Relaxed structures: I4/mmm ZrH2(101) on I-42d AgAlTe2(103)

14 cells of ZrH2(101) on 2 of AgAlTe2(103), with [13-1] along [3-1-1]; the film is strained by +5.0% and −2.3% in the plane and −1.0% along its normal. The learned potential PET-MAD placed the film on the substrate, for up to three pairs of terminations. DFT then relaxed up to 6 Å on each side of the interface, with the rest of the substrate held and the rest of the film rigid, and the same atoms of each slab alone.

The interface (24 Ag, 24 Al, 112 H, 48 Te and 56 Zr atoms), relaxed in r2SCAN+rVV10:
264
Lattice="3.1689 11.2497 0 -12.6755 0 0 0 0 44.8" pbc="T T F"
Te -8.032 10.504 7.156
Te -1.694 10.504 7.156
Te -7.797 6.382 8.184
Te -1.459 6.382 8.184
Al -6.921 8.826 8.546
Al -0.583 8.826 8.546
Te -7.941 2.262 9.315
Te -1.604 2.262 9.315
Ag -12.418 0.035 9.47
Ag -6.08 0.035 9.47
Al -6.733 4.503 9.569
Al -0.395 4.503 9.569
Te -4.88 9.203 10.121
Te 1.458 9.203 10.121
Ag -9.403 7.072 10.392
Ag -3.066 7.072 10.392
Te -10.951 4.788 10.973
Te -4.613 4.788 10.973
Al -9.485 2.597 11.393
Al -3.147 2.597 11.393
Te -10.995 0.517 11.823
Te -4.657 0.517 11.823
Al -6.312 9.657 12.258
Al 0.025 9.657 12.258
Te -7.926 7.63 12.723
Te -1.588 7.63 12.723
Ag -6.338 5.362 13.1
Ag 0 5.362 13.1
Te -8.051 3.219 13.523
Te -1.713 3.219 13.523
Ag -6.338 1.076 13.947
Ag 0 1.076 13.947
Te -4.753 10.074 14.302
Te 1.584 10.074 14.302
Al -9.507 8.04 14.794
Al -3.169 8.04 14.794
Te -10.962 5.897 15.217
Te -4.625 5.897 15.217
Al -9.507 3.754 15.641
Al -3.169 3.754 15.641
Te -11.091 1.72 16.133
Te -4.753 1.72 16.133
Ag -6.338 10.718 16.488
Ag 0 10.718 16.488
Te -8.051 8.575 16.912
Te -1.713 8.575 16.912
Ag -6.338 6.432 17.335
Ag 0 6.432 17.335
Te -7.922 4.181 17.69
Te -1.584 4.181 17.69
Al -6.338 2.146 18.183
Al 0 2.146 18.183
Te -7.794 0.003 18.606
Te -1.456 0.003 18.606
Al -9.507 9.11 19.03
Al -3.169 9.11 19.03
Te -4.753 7.076 19.522
Te 1.584 7.076 19.522
Ag -9.507 4.824 19.877
Ag -3.169 4.824 19.877
Te -11.22 2.681 20.3
Te -4.882 2.681 20.3
Ag -9.507 0.538 20.724
Ag -3.169 0.538 20.724
Te -7.922 9.536 21.079
Te -1.584 9.536 21.079
Al -6.338 7.502 21.571
Al 0 7.502 21.571
Te -7.794 5.359 21.995
Te -1.456 5.359 21.995
Al -6.312 3.194 22.447
Al -0.018 3.196 22.383
Te -1.451 1.043 22.732
Te -7.82 1.126 23.026
Ag -9.404 9.984 23.365
Ag -2.936 10.184 23.552
Ag -9.781 6.248 23.714
Te -4.989 8.146 23.762
Te 1.083 8.34 23.79
Te -10.75 3.626 24.026
Ag -3.293 5.951 23.999
Te -4.67 3.614 24.437
Al -3.003 1.653 24.705
Al -9.196 1.772 25.322
Te -7.749 11.013 25.337
Te -1.164 10.967 25.84
Ag -7.152 0.153 26.078
Al -5.807 9.409 26.117
Te -7.853 4.009 26.225
Ag -5.423 6.342 26.168
Te -8.809 7.298 26.241
Ag 2.419 10.133 26.183
Te -1.215 2.552 26.335
Ag 0.986 4.811 26.275
Te -1.949 7.099 26.295
Al 0.822 7.439 26.309
H -10.05 3.308 27.943
H -4.066 4.817 27.86
H -9.115 0.111 28.019
H -6.466 2.42 27.975
H 0.254 0.973 28.116
H -3.298 1.687 28.081
H -4.963 8.123 28.081
H 0.878 9.776 28.099
H -2.602 10.43 28.143
H -8.356 9.034 28.194
H -0.734 4.192 28.348
H -7.434 5.75 28.27
Zr -8.479 1.992 28.396
Zr -9.41 5.243 28.404
H 1.807 6.601 28.361
Zr -1.05 9.14 28.441
Zr -6.004 4.353 28.496
Zr -6.908 7.651 28.501
Zr -7.844 10.898 28.54
Zr -1.729 0.413 28.564
Zr -5.156 1.06 28.576
Zr -0.152 6.064 28.625
Zr -3.595 6.721 28.615
Zr 2.362 8.505 28.571
Zr -4.525 10.013 28.608
Zr 0.778 2.869 28.656
Zr -2.688 3.541 28.687
H -1.604 7.358 29.11
H -10.388 1.527 29.242
H -7.944 3.866 29.248
H -3.044 8.675 29.222
H -0.464 11.035 29.246
H -7.089 0.658 29.27
H -1.16 2.264 29.344
H -4.599 3 29.265
H -11.284 4.737 29.298
H -2.107 5.427 29.292
H -5.48 6.252 29.28
H -8.823 7.118 29.289
H 0.489 7.97 29.325
H -6.403 9.522 29.314
H 2.92 10.377 29.297
H -1.589 0.414 30.644
H -8.385 2.024 30.576
H -5.902 4.412 30.62
H -9.269 5.245 30.575
H -6.786 7.639 30.641
H -0.905 9.239 30.607
H -5.002 1.189 30.656
H -11.749 2.845 30.691
H -2.489 3.609 30.721
H 0.024 6.067 30.708
H -3.389 6.833 30.684
H -10.176 8.462 30.677
H -4.317 10.05 30.705
H -7.692 10.873 30.654
Zr -10.275 1.509 31.341
Zr -7.805 3.904 31.31
Zr -8.706 7.121 31.331
Zr -0.351 11.122 31.35
Zr -6.921 0.693 31.352
Zr -1.007 2.292 31.382
Zr -4.434 3.073 31.367
Zr -11.183 4.73 31.36
Zr -1.921 5.506 31.392
Zr -5.328 6.297 31.352
Zr 0.582 7.96 31.378
Zr -2.838 8.742 31.357
Zr -6.237 9.527 31.362
Zr -9.612 10.356 31.354
H -8.812 0.172 32.005
H -12.172 0.986 32.019
H -2.922 1.763 32.017
H -6.334 2.576 32.006
H -9.694 3.395 31.998
H -0.405 4.193 32.022
H -3.833 4.976 32.021
H -7.22 5.785 31.996
H -10.594 6.617 32.002
H -1.33 7.411 31.993
H -4.731 8.193 32.013
H -8.131 9.014 32.006
H 1.171 9.839 32.011
H -2.25 10.619 32.007
H -6.619 0.735 33.412
H -10.014 1.539 33.412
H -0.734 2.342 33.412
H -4.129 3.146 33.412
H -7.524 3.949 33.412
H -10.919 4.753 33.412
H -1.639 5.556 33.412
H -5.034 6.36 33.412
H -8.43 7.164 33.412
H 0.851 7.967 33.412
H -2.544 8.771 33.412
H -5.94 9.574 33.412
H -9.335 10.378 33.412
H -0.055 11.181 33.412
Zr -8.534 0.199 34.077
Zr -11.929 1.002 34.077
Zr -2.649 1.806 34.077
Zr -6.044 2.609 34.077
Zr -9.439 3.413 34.077
Zr -0.159 4.216 34.077
Zr -3.554 5.02 34.077
Zr -6.95 5.823 34.077
Zr -10.345 6.627 34.077
Zr -1.065 7.43 34.077
Zr -4.46 8.234 34.077
Zr -7.855 9.038 34.077
Zr 1.425 9.841 34.077
Zr -1.97 10.645 34.077
H -1.136 0.478 34.806
H -4.531 1.281 34.806
H -7.926 2.085 34.806
H -11.321 2.889 34.806
H -2.041 3.692 34.806
H -5.436 4.496 34.806
H -8.832 5.299 34.806
H 0.449 6.103 34.806
H -2.946 6.906 34.806
H -6.342 7.71 34.806
H -9.737 8.513 34.806
H -0.457 9.317 34.806
H -3.852 10.12 34.806
H -7.247 10.924 34.806
H -8.222 0.193 36.195
H -11.617 0.997 36.195
H -2.337 1.8 36.195
H -5.732 2.604 36.195
H -9.127 3.407 36.195
H 0.153 4.211 36.195
H -3.242 5.014 36.195
H -6.638 5.818 36.195
H -10.033 6.621 36.195
H -0.753 7.425 36.195
H -4.148 8.229 36.195
H -7.543 9.032 36.195
H 1.737 9.836 36.195
H -1.658 10.639 36.195
Zr -0.832 0.473 36.82
Zr -4.227 1.276 36.82
Zr -7.622 2.08 36.82
Zr -11.017 2.883 36.82
Zr -1.737 3.687 36.82
Zr -5.132 4.49 36.82
Zr -8.527 5.294 36.82
Zr 0.753 6.098 36.82
Zr -2.642 6.901 36.82
Zr -6.038 7.705 36.82
Zr -9.433 8.508 36.82
Zr -0.153 9.312 36.82
Zr -3.548 10.115 36.82
Zr -6.943 10.919 36.82
H -6.166 0.747 37.645
H -9.561 1.55 37.645
H -0.281 2.354 37.645
H -3.676 3.157 37.645
H -7.071 3.961 37.645
H -10.467 4.764 37.645
H -1.186 5.568 37.645
H -4.582 6.372 37.645
H -7.977 7.175 37.645
H 1.303 7.979 37.645
H -2.092 8.782 37.645
H -5.487 9.586 37.645
H -8.882 10.389 37.645
H 0.398 11.193 37.645

The strained slab of I4/mmm ZrH2(101) alone (112 H and 56 Zr atoms), relaxed in r2SCAN+rVV10:
168
Lattice="3.1689 11.2497 0 -12.6755 0 0 0 0 23.04" pbc="T T F"
H -9.352 0.043 6.604
H -0.072 0.846 6.604
H -3.467 1.65 6.604
H -6.862 2.453 6.604
H -10.258 3.257 6.604
H -0.977 4.061 6.604
H -4.372 4.864 6.604
H -7.768 5.667 6.604
H 1.513 6.471 6.604
H -1.883 7.275 6.604
H -5.278 8.078 6.604
H -8.673 8.882 6.604
H 0.607 9.685 6.604
H -2.788 10.489 6.604
Zr -2.014 0.319 7.427
Zr -5.41 1.123 7.427
Zr -8.805 1.926 7.427
Zr 0.475 2.73 7.427
Zr -2.92 3.533 7.427
Zr -6.315 4.337 7.427
Zr -9.71 5.14 7.427
Zr -0.43 5.944 7.427
Zr -3.825 6.747 7.427
Zr -7.221 7.551 7.427
Zr 2.06 8.355 7.427
Zr -1.335 9.158 7.427
Zr -4.731 9.962 7.427
Zr -8.126 10.765 7.427
H -7.313 0.606 8.034
H -10.709 1.409 8.034
H -1.428 2.213 8.034
H -4.823 3.017 8.034
H -8.219 3.82 8.034
H 1.062 4.624 8.034
H -2.334 5.427 8.034
H -5.729 6.231 8.034
H -9.124 7.034 8.034
H 0.156 7.838 8.034
H -3.239 8.641 8.034
H -6.634 9.445 8.034
H 2.646 10.248 8.034
H -0.749 11.052 8.034
H -1.779 0.372 9.44
H -5.174 1.176 9.44
H -8.57 1.979 9.44
H 0.711 2.783 9.44
H -2.684 3.586 9.441
H -6.08 4.39 9.441
H -9.475 5.193 9.441
H -0.195 5.997 9.441
H -3.59 6.801 9.44
H -6.985 7.604 9.44
H 2.295 8.408 9.44
H -1.1 9.211 9.44
H -4.495 10.015 9.44
H -7.891 10.818 9.44
Zr -7.066 0.661 10.162
Zr -10.461 1.464 10.162
Zr -1.181 2.268 10.162
Zr -4.576 3.071 10.162
Zr -7.972 3.875 10.162
Zr 1.309 4.678 10.162
Zr -2.087 5.482 10.162
Zr -5.482 6.285 10.162
Zr -8.877 7.089 10.162
Zr 0.403 7.893 10.162
Zr -2.992 8.696 10.162
Zr -6.387 9.5 10.162
Zr 2.893 10.303 10.162
Zr -0.502 11.107 10.162
H -8.969 0.137 10.812
H -12.364 0.941 10.812
H -3.084 1.744 10.812
H -6.479 2.548 10.812
H -9.874 3.352 10.812
H -0.594 4.155 10.812
H -3.989 4.959 10.812
H -7.384 5.762 10.812
H -10.78 6.566 10.812
H -1.499 7.369 10.812
H -4.894 8.173 10.812
H -8.29 8.976 10.812
H 0.991 9.78 10.812
H -2.405 10.584 10.812
H -6.756 0.713 12.208
H -10.151 1.517 12.208
H -0.871 2.321 12.208
H -4.266 3.124 12.208
H -7.661 3.928 12.208
H -11.056 4.731 12.208
H -1.776 5.535 12.208
H -5.171 6.338 12.208
H -8.566 7.142 12.208
H 0.714 7.945 12.208
H -2.681 8.749 12.208
H -6.077 9.552 12.208
H -9.472 10.356 12.208
H -0.192 11.159 12.208
Zr -8.671 0.177 12.872
Zr -12.066 0.98 12.872
Zr -2.786 1.784 12.872
Zr -6.181 2.587 12.872
Zr -9.576 3.391 12.872
Zr -0.296 4.194 12.872
Zr -3.691 4.998 12.872
Zr -7.086 5.802 12.872
Zr -10.482 6.605 12.872
Zr -1.201 7.409 12.872
Zr -4.597 8.212 12.872
Zr -7.992 9.016 12.872
Zr 1.289 9.819 12.872
Zr -2.107 10.623 12.872
H -1.273 0.456 13.601
H -4.668 1.26 13.601
H -8.063 2.063 13.601
H -11.458 2.867 13.601
H -2.178 3.67 13.601
H -5.573 4.474 13.601
H -8.968 5.277 13.601
H 0.312 6.081 13.601
H -3.083 6.884 13.601
H -6.479 7.688 13.601
H -9.874 8.492 13.601
H -0.594 9.295 13.601
H -3.989 10.099 13.601
H -7.384 10.902 13.601
H -8.359 0.171 14.991
H -11.754 0.975 14.991
H -2.474 1.778 14.991
H -5.869 2.582 14.991
H -9.264 3.385 14.991
H 0.016 4.189 14.991
H -3.379 4.993 14.991
H -6.774 5.796 14.991
H -10.17 6.6 14.991
H -0.889 7.403 14.991
H -4.285 8.207 14.991
H -7.68 9.01 14.991
H 1.6 9.814 14.991
H -1.795 10.617 14.991
Zr -0.968 0.451 15.615
Zr -4.364 1.254 15.615
Zr -7.759 2.058 15.615
Zr -11.154 2.862 15.615
Zr -1.874 3.665 15.615
Zr -5.269 4.469 15.615
Zr -8.664 5.272 15.615
Zr 0.616 6.076 15.615
Zr -2.779 6.879 15.615
Zr -6.175 7.683 15.615
Zr -9.57 8.486 15.615
Zr -0.289 9.29 15.615
Zr -3.685 10.094 15.615
Zr -7.08 10.897 15.615
H -6.303 0.725 16.441
H -9.698 1.528 16.441
H -0.418 2.332 16.441
H -3.813 3.135 16.441
H -7.208 3.939 16.441
H -10.604 4.743 16.441
H -1.323 5.546 16.441
H -4.718 6.35 16.441
H -8.114 7.153 16.441
H 1.167 7.957 16.441
H -2.229 8.76 16.441
H -5.624 9.564 16.441
H -9.019 10.367 16.441
H 0.261 11.171 16.441

The interface (24 Ag, 24 Al, 112 H, 48 Te and 56 Zr atoms), relaxed in r2SCAN+rVV10:
264
Lattice="3.1689 11.2497 0 -12.6755 0 0 0 0 44.8" pbc="T T F"
Te -5.31 9.081 7.179
Te 1.028 9.081 7.179
Te -11.176 4.655 7.721
Te -4.838 4.655 7.721
Ag -3.455 10.661 8.158
Ag 2.883 10.661 8.158
Ag -10.143 7.132 8.466
Ag -3.805 7.132 8.466
Te -10.844 0.604 9.242
Te -4.506 0.604 9.242
Al -9.99 3.055 9.191
Al -3.652 3.055 9.191
Al -6.265 9.588 9.493
Al 0.073 9.588 9.493
Te -7.889 7.552 10.044
Te -1.551 7.552 10.044
Ag -5.988 5.369 10.144
Ag 0.35 5.369 10.144
Te -8.001 3.336 10.823
Te -1.663 3.336 10.823
Ag -6.424 1.049 11.255
Ag -0.086 1.049 11.255
Te -4.762 10.008 11.624
Te 1.576 10.008 11.624
Al -9.456 8.01 12.087
Al -3.119 8.01 12.087
Te -10.962 5.897 12.523
Te -4.625 5.897 12.523
Al -9.507 3.754 12.947
Al -3.169 3.754 12.947
Te -11.091 1.72 13.439
Te -4.753 1.72 13.439
Ag -6.338 10.718 13.794
Ag 0 10.718 13.794
Te -8.051 8.575 14.217
Te -1.713 8.575 14.217
Ag -6.338 6.432 14.641
Ag 0 6.432 14.641
Te -7.922 4.181 14.996
Te -1.584 4.181 14.996
Al -6.338 2.146 15.488
Al 0 2.146 15.488
Te -7.794 0.003 15.912
Te -1.456 0.003 15.912
Al -9.507 9.11 16.335
Al -3.169 9.11 16.335
Te -4.753 7.076 16.828
Te 1.584 7.076 16.828
Ag -9.507 4.824 17.182
Ag -3.169 4.824 17.182
Te -11.22 2.681 17.606
Te -4.882 2.681 17.606
Ag -9.507 0.538 18.029
Ag -3.169 0.538 18.029
Te -7.922 9.536 18.384
Te -1.584 9.536 18.384
Al -6.338 7.502 18.877
Al 0 7.502 18.877
Te -7.794 5.359 19.3
Te -1.456 5.359 19.3
Al -6.338 3.216 19.724
Al 0 3.216 19.724
Te -7.922 1.182 20.216
Te -1.584 1.182 20.216
Ag -9.507 10.18 20.571
Ag -3.169 10.18 20.571
Te -4.882 8.037 20.995
Te 1.456 8.037 20.995
Ag -9.507 5.894 21.418
Ag -3.169 5.894 21.418
Te -4.721 3.615 21.763
Te -11.126 3.668 21.794
Al -9.575 1.598 22.228
Al -3.18 1.531 22.264
Te -1.466 10.62 22.705
Te -7.85 10.722 22.791
Al 0.005 8.482 23.146
Al -6.341 8.612 23.124
Te -1.556 6.457 23.579
Te -8.029 6.672 23.593
Ag -6.471 4.396 23.834
Ag -0.254 4.024 23.934
Te -1.535 1.582 24.298
Te -7.992 2.143 24.26
Ag -3.401 10.977 24.664
Te -4.851 8.783 25.325
Te 1.302 8.496 25.515
Te -4.33 4.798 25.608
Al -2.882 7.01 25.879
Te -10.979 4.618 25.977
Al -2.094 3.463 26.052
Al -9.076 6.645 26.059
Ag 2.881 10.602 26.053
Al -8.205 4.024 26.17
Te -10.702 0.917 26.289
Te -5.152 1.281 26.539
H -1.9 0.398 27.843
H -0.342 6.036 27.815
H -7.066 7.588 27.804
H -1.204 9.227 27.795
H -3.736 6.856 27.909
H -4.569 10.086 27.948
H -8.603 1.909 27.98
H 0.504 2.757 28.031
H -2.836 3.587 28.043
H -6.18 4.391 27.979
H 2.23 8.349 28.067
H -9.56 5.113 28.239
Zr 1.624 6.455 28.425
Zr 0.794 9.708 28.446
Zr -10.16 3.197 28.452
Zr -0.887 4.15 28.512
Zr -7.662 5.683 28.497
Zr -1.765 7.355 28.518
Zr -5.189 8.184 28.492
Zr -8.548 8.868 28.526
H -8.026 10.737 28.475
Zr 0.026 0.856 28.579
Zr -6.748 2.519 28.632
Zr -4.28 5.006 28.591
Zr -2.637 10.537 28.585
Zr -9.237 0.04 28.652
Zr -3.282 1.688 28.698
H 0.182 7.831 29.134
H -4.785 3.09 29.237
H 1.049 4.593 29.193
H -2.351 5.479 29.208
H -5.764 6.29 29.186
H -3.256 8.659 29.192
H -6.666 9.399 29.22
H 2.631 10.208 29.238
H -0.654 10.986 29.166
H -7.338 0.585 29.26
H -10.744 1.388 29.312
H -1.395 2.24 29.261
H -8.267 3.779 29.272
H -9.165 7.002 29.261
H -5.292 1.122 29.413
H -10.35 3.251 30.593
H -1.075 4.07 30.635
H -7.882 5.653 30.62
H 1.441 6.46 30.557
H -1.984 7.28 30.618
H -5.363 8.083 30.598
H -8.76 8.854 30.593
H 0.55 9.657 30.564
H -2.854 10.503 30.633
H -9.456 0.029 30.686
H -0.146 0.83 30.654
H -3.533 1.654 30.703
H -6.945 2.447 30.682
H -4.452 4.896 30.671
Zr -10.923 1.373 31.343
Zr -1.611 2.189 31.346
Zr -8.445 3.771 31.327
Zr 0.855 4.59 31.289
Zr -2.53 5.407 31.336
Zr -5.946 6.2 31.312
Zr -9.343 6.964 31.307
Zr -0.038 7.784 31.278
Zr -3.452 8.604 31.31
Zr -6.851 9.364 31.334
Zr 2.433 10.184 31.308
Zr -0.924 10.974 31.337
Zr -7.517 0.562 31.384
Zr -5.022 3.019 31.365
H -2.2 0.278 31.984
H -5.592 1.087 31.97
H -9.021 1.883 31.989
H 0.278 2.713 31.977
H -3.111 3.513 31.99
H -6.544 4.31 31.982
H -9.934 5.09 31.967
H -0.631 5.914 31.969
H -4.047 6.728 31.977
H -7.453 7.495 31.977
H 1.842 8.303 31.961
H -1.541 9.104 31.972
H -4.953 9.912 31.986
H -8.347 10.711 31.972
H -7.827 0.518 33.379
H -11.222 1.322 33.379
H -1.942 2.126 33.379
H -5.337 2.929 33.379
H -8.732 3.733 33.379
H 0.548 4.536 33.379
H -2.847 5.34 33.379
H -6.242 6.143 33.379
H -9.638 6.947 33.379
H -0.357 7.75 33.379
H -3.753 8.554 33.379
H -7.148 9.357 33.379
H 2.132 10.161 33.379
H -1.263 10.964 33.379
Zr -2.517 0.251 34.043
Zr -5.912 1.055 34.043
Zr -9.307 1.859 34.043
Zr -0.027 2.662 34.043
Zr -3.422 3.466 34.043
Zr -6.817 4.269 34.043
Zr -10.212 5.073 34.043
Zr -0.932 5.876 34.043
Zr -4.327 6.68 34.043
Zr -7.723 7.483 34.043
Zr 1.558 8.287 34.043
Zr -1.837 9.091 34.043
Zr -5.233 9.894 34.043
Zr -8.628 10.698 34.043
H -0.635 0.776 34.772
H -4.03 1.579 34.772
H -7.425 2.383 34.772
H -10.82 3.186 34.772
H -1.54 3.99 34.772
H -4.935 4.793 34.772
H -8.33 5.597 34.772
H 0.95 6.4 34.772
H -2.445 7.204 34.772
H -5.841 8.008 34.772
H -9.236 8.811 34.772
H 0.045 9.615 34.772
H -3.351 10.418 34.772
H -6.746 11.222 34.772
H -2.829 0.257 36.162
H -6.224 1.06 36.162
H -9.619 1.864 36.162
H -0.339 2.668 36.162
H -3.734 3.471 36.162
H -7.129 4.275 36.162
H -10.524 5.078 36.162
H -1.244 5.882 36.162
H -4.639 6.685 36.162
H -8.034 7.489 36.162
H 1.246 8.292 36.162
H -2.149 9.096 36.162
H -5.545 9.899 36.162
H -8.94 10.703 36.162
Zr -0.939 0.781 36.786
Zr -4.334 1.584 36.786
Zr -7.729 2.388 36.786
Zr -11.124 3.192 36.786
Zr -1.844 3.995 36.786
Zr -5.239 4.799 36.786
Zr -8.634 5.602 36.786
Zr 0.646 6.406 36.786
Zr -2.749 7.209 36.786
Zr -6.145 8.013 36.786
Zr -9.54 8.816 36.786
Zr -0.26 9.62 36.786
Zr -3.655 10.423 36.786
Zr -7.05 11.227 36.786
H -8.28 0.507 37.612
H -11.675 1.31 37.612
H -2.395 2.114 37.612
H -5.79 2.918 37.612
H -9.185 3.721 37.612
H 0.095 4.525 37.612
H -3.3 5.328 37.612
H -6.695 6.132 37.612
H -10.091 6.935 37.612
H -0.81 7.739 37.612
H -4.205 8.542 37.612
H -7.601 9.346 37.612
H 1.68 10.149 37.612
H -1.716 10.953 37.612
